Relaxed structures: Mo0.25W0.75Se2 on MoTeS

In the stack, the two sheets are strained by up to about 3% to share a cell.

The stack (Mo16S13Se24Te13W9), relaxed in r2SCAN+rVV10:
75
Lattice="11.7764 0 0 -5.8882 10.1987 0 0 0 24.1094" pbc="T T F"
Te 6.794 0.262 6.966
Te 3.623 1.046 6.966
Te 0.453 1.83 6.966
Te 9.059 2.615 6.966
Te 5.888 3.4 6.966
Te 2.718 4.184 6.966
Te -0.453 4.969 6.966
Te 8.153 5.753 6.966
Te 4.983 6.538 6.966
Te 1.812 7.322 6.966
Te -1.359 8.107 6.966
Te -4.529 8.891 6.965
Te 4.077 9.676 6.965
Mo -0.001 0 8.891
Mo 8.605 0.784 8.894
Mo 5.436 1.569 8.894
Mo 2.264 2.354 8.893
Mo -0.908 3.139 8.893
Mo 7.7 3.923 8.894
Mo 4.529 4.706 8.893
Mo 1.359 5.491 8.893
Mo -1.811 6.277 8.893
Mo 6.795 7.06 8.892
Mo 3.624 7.843 8.892
Mo 0.454 8.63 8.894
Mo -2.716 9.416 8.892
S 6.793 0.26 10.394
S 3.621 1.05 10.39
S 0.448 1.831 10.386
S 9.058 2.614 10.393
S 5.889 3.4 10.396
S 2.716 4.185 10.393
S -0.453 4.969 10.394
S 8.158 5.755 10.389
S 4.986 6.535 10.387
S 1.813 7.32 10.393
S -1.358 8.11 10.39
S -4.528 8.894 10.38
S 4.075 9.67 10.385
Se 4.238 0.167 13.814
Se 10.121 0.175 13.814
Se 1.299 1.873 13.812
Se 7.181 1.868 13.806
Se -1.652 3.57 13.812
Se 4.233 3.569 13.808
Se 1.294 5.267 13.806
Se 7.177 5.27 13.81
Se -1.657 6.965 13.809
Se 4.231 6.972 13.816
Se -4.596 8.664 13.818
Se 1.292 8.674 13.808
Mo 0.31 0.171 15.446
W 6.207 0.17 15.444
W 3.251 1.877 15.445
W 9.138 1.864 15.444
W 0.319 3.57 15.443
Mo 6.198 3.569 15.445
W -2.639 5.276 15.444
W 3.249 5.262 15.444
Mo 0.31 6.969 15.444
W 6.206 6.968 15.445
W -2.637 8.661 15.445
W 3.249 8.677 15.445
Se 4.235 0.17 17.073
Se 10.12 0.17 17.078
Se 1.293 1.873 17.078
Se 7.181 1.867 17.078
Se -1.653 3.57 17.073
Se 4.232 3.57 17.078
Se 1.293 5.266 17.077
Se 7.181 5.273 17.077
Se -1.656 6.969 17.078
Se 4.236 6.969 17.074
Se -4.595 8.666 17.078
Se 1.293 8.672 17.078
